Relaxed structures from a DFT study of the etch step (*Ge)2(*SiF)SiF + HF(g) → (*Ge)2SiF2 + *SiHF (HF breaking the Si-Si dimer bond; Ge in place of two of the site's Si neighbours) on Si(100)-(2×1), with one F on each dimer atom

They can include metastable forms and reference structures, such as a clean host or a free molecule. Learned potentials proposed many of the starting structures, and made any amorphous part.

A slab (F9Ge2H17Si54), relaxed in r2SCAN+rVV10 with the first 32 atoms held:
82
Lattice="10.8715 0 0 0 10.8715 0 0 0 25" pbc="T T F"
H 0.806 0.806 6.004
H 6.24 0.804 6
H 1.912 1.912 6.004
H 7.35 1.914 6
H 3.523 3.523 6.004
H 8.957 3.522 6
H 4.63 4.63 6.004
H 10.068 4.632 6
H 0.804 6.24 6
H 6.241 6.241 6.004
H 1.914 7.35 6
H 7.348 7.348 6.004
H 3.522 8.957 6
H 8.959 8.959 6.004
H 4.632 10.068 6
H 10.066 10.066 6.004
Si 0 0 6.927
Si 5.436 0 6.927
Si 2.718 2.718 6.927
Si 8.154 2.718 6.927
Si 0 5.436 6.927
Si 5.436 5.436 6.927
Si 2.718 8.154 6.927
Si 8.154 8.154 6.927
Si 4.077 1.359 8.286
Si 9.513 1.359 8.286
Si 1.359 4.077 8.286
Si 6.795 4.077 8.286
Si 4.077 6.795 8.286
Si 9.513 6.795 8.286
Si 1.359 9.513 8.286
Si 6.795 9.513 8.286
Si 8.133 0.022 9.643
Si 5.456 2.7 9.645
Si 10.852 2.738 9.643
Si 8.169 5.417 9.641
Si 2.702 5.453 9.645
Si 0.021 8.135 9.64
Si 5.415 8.171 9.644
Si 2.738 10.849 9.641
Si 1.362 1.357 10.927
Si 4.082 4.078 10.939
Si 6.791 6.792 10.934
Si 9.514 9.515 10.925
Si 6.794 1.36 11.073
Si 9.506 4.077 11.064
Si 1.363 6.797 11.064
Si 4.075 9.51 11.069
Si 8.152 8.159 12.247
Si 10.87 0.003 12.255
Si 2.727 2.705 12.251
Si 5.44 5.435 12.273
Si 10.857 5.452 12.438
Si 8.15 2.723 12.467
Si 2.71 8.161 12.461
Si 5.437 10.864 12.462
Si 9.56 1.297 13.725
Si 4.017 1.399 13.727
Ge 1.393 4.021 13.747
Si 6.743 4.139 13.744
Si 9.454 6.857 13.709
Si 6.859 9.454 13.723
Si 1.296 9.568 13.723
Ge 4.135 6.758 13.802
Si 2.211 0.489 14.935
Si 4.931 3.203 14.924
Si 10.363 8.655 14.924
Si 8.654 10.368 14.924
Si 0.482 2.178 14.95
Si 3.217 4.905 14.99
Si 7.686 5.934 14.953
Si 5.997 7.673 14.988
F 2.614 0.098 16.436
F 5.346 2.79 16.439
F 8.207 5.504 16.405
F 10.751 8.259 16.427
F 8.26 10.764 16.427
F 0.097 2.56 16.457
F 2.75 5.231 16.483
F 5.626 8.143 16.469
F 5.506 5.386 17.052
H 5.631 4.525 17.382

A slab (F9Ge2H17Si54), relaxed in r2SCAN+rVV10 with the first 32 atoms held:
82
Lattice="10.8715 0 0 0 10.8715 0 0 0 25" pbc="T T F"
H 0.806 0.806 6.004
H 6.24 0.804 6
H 1.912 1.912 6.004
H 7.35 1.914 6
H 3.523 3.523 6.004
H 8.957 3.522 6
H 4.63 4.63 6.004
H 10.068 4.632 6
H 0.804 6.24 6
H 6.241 6.241 6.004
H 1.914 7.35 6
H 7.348 7.348 6.004
H 3.522 8.957 6
H 8.959 8.959 6.004
H 4.632 10.068 6
H 10.066 10.066 6.004
Si 0 0 6.927
Si 5.436 0 6.927
Si 2.718 2.718 6.927
Si 8.154 2.718 6.927
Si 0 5.436 6.927
Si 5.436 5.436 6.927
Si 2.718 8.154 6.927
Si 8.154 8.154 6.927
Si 4.077 1.359 8.286
Si 9.513 1.359 8.286
Si 1.359 4.077 8.286
Si 6.795 4.077 8.286
Si 4.077 6.795 8.286
Si 9.513 6.795 8.286
Si 1.359 9.513 8.286
Si 6.795 9.513 8.286
Si 8.133 0.023 9.643
Si 5.456 2.7 9.645
Si 10.85 2.739 9.643
Si 8.172 5.416 9.642
Si 2.702 5.453 9.645
Si 0.02 8.135 9.64
Si 5.417 8.169 9.643
Si 2.737 10.851 9.641
Si 1.358 1.36 10.928
Si 4.083 4.078 10.94
Si 6.793 6.789 10.935
Si 9.514 9.516 10.925
Si 6.796 1.364 11.074
Si 9.508 4.076 11.068
Si 1.36 6.796 11.062
Si 4.077 9.509 11.065
Si 8.152 8.159 12.248
Si 10.869 0.004 12.255
Si 2.723 2.71 12.251
Si 5.451 5.423 12.274
Si 10.855 5.454 12.445
Si 8.152 2.726 12.474
Si 2.708 8.16 12.453
Si 5.435 10.866 12.455
Si 9.561 1.296 13.729
Si 4.019 1.404 13.714
Si 9.451 6.859 13.715
Si 6.857 9.46 13.718
Si 1.298 9.567 13.719
Ge 1.387 4.021 13.763
Si 6.747 4.137 13.763
Ge 4.137 6.755 13.783
Si 2.223 0.484 14.929
Si 4.949 3.178 14.947
Si 10.367 8.656 14.922
Si 8.654 10.365 14.926
Si 0.487 2.166 14.957
Si 3.243 4.891 14.968
Si 7.677 5.947 14.963
Si 5.986 7.684 14.979
F 2.627 0.085 16.427
F 5.316 2.687 16.426
F 8.17 5.549 16.43
F 5.584 8.181 16.447
F 10.764 8.261 16.424
F 8.263 10.751 16.431
F 0.109 2.544 16.467
F 2.858 5.269 16.498
F 5.456 5.45 17.037
H 4.598 5.564 17.377

A slab (F9Ge2H17Si54), relaxed in r2SCAN+rVV10 with the first 32 atoms held:
82
Lattice="10.8715 0 0 0 10.8715 0 0 0 25" pbc="T T F"
H 0.806 0.806 6.004
H 6.24 0.804 6
H 1.912 1.912 6.004
H 7.35 1.914 6
H 3.523 3.523 6.004
H 8.958 3.522 6
H 4.63 4.63 6.004
H 10.068 4.632 6
H 0.804 6.24 6
H 6.241 6.241 6.004
H 7.348 7.348 6.004
H 1.914 7.35 6
H 3.522 8.958 6
H 8.959 8.959 6.004
H 4.632 10.068 6
H 10.066 10.066 6.004
Si 0 0 6.927
Si 5.436 0 6.927
Si 2.718 2.718 6.927
Si 8.154 2.718 6.927
Si 0 5.436 6.927
Si 5.436 5.436 6.927
Si 2.718 8.154 6.927
Si 8.154 8.154 6.927
Si 4.077 1.359 8.286
Si 9.513 1.359 8.286
Si 1.359 4.077 8.286
Si 6.795 4.077 8.286
Si 4.077 6.795 8.286
Si 9.513 6.795 8.286
Si 1.359 9.513 8.286
Si 6.795 9.513 8.286
Si 8.135 0.019 9.647
Si 5.461 2.693 9.644
Si 10.866 2.731 9.643
Si 8.159 5.423 9.639
Si 2.696 5.458 9.642
Si 0.016 8.138 9.643
Si 5.423 8.16 9.643
Si 2.731 10.867 9.639
Si 4.078 4.075 10.923
Si 9.513 9.513 10.94
Si 1.377 1.374 10.962
Si 9.507 4.076 11.032
Si 6.78 6.777 10.962
Si 4.079 9.519 11.032
Si 6.797 1.357 11.077
Si 1.356 6.798 11.064
Si 0.004 0.007 12.269
Si 2.76 2.738 12.29
Si 5.416 5.394 12.289
Si 8.147 8.15 12.269
Si 8.177 2.728 12.444
Si 10.833 5.442 12.42
Si 2.713 8.192 12.42
Si 5.426 10.849 12.445
Si 9.557 1.296 13.733
Si 4.029 1.388 13.729
Ge 1.357 4.012 13.747
Si 6.766 4.125 13.728
Ge 4.142 6.797 13.746
Si 9.464 6.852 13.728
Si 6.858 9.468 13.734
Si 1.303 9.562 13.728
Si 2.222 0.478 14.942
Si 7.676 5.932 14.942
Si 10.365 8.661 14.927
Si 8.667 10.358 14.929
Si 0.478 2.161 14.97
Si 2.622 5.533 15.045
Si 5.993 7.676 14.97
Si 5.549 2.605 15.05
F 6.647 1.507 15.5
F 1.58 6.575 15.657
H 4.989 3.165 16.296
F 3.315 4.84 16.296
F 2.636 0.091 16.441
F 8.063 5.518 16.441
F 0.106 2.559 16.475
F 5.595 8.047 16.475
F 10.658 8.368 16.471
F 8.386 10.64 16.478
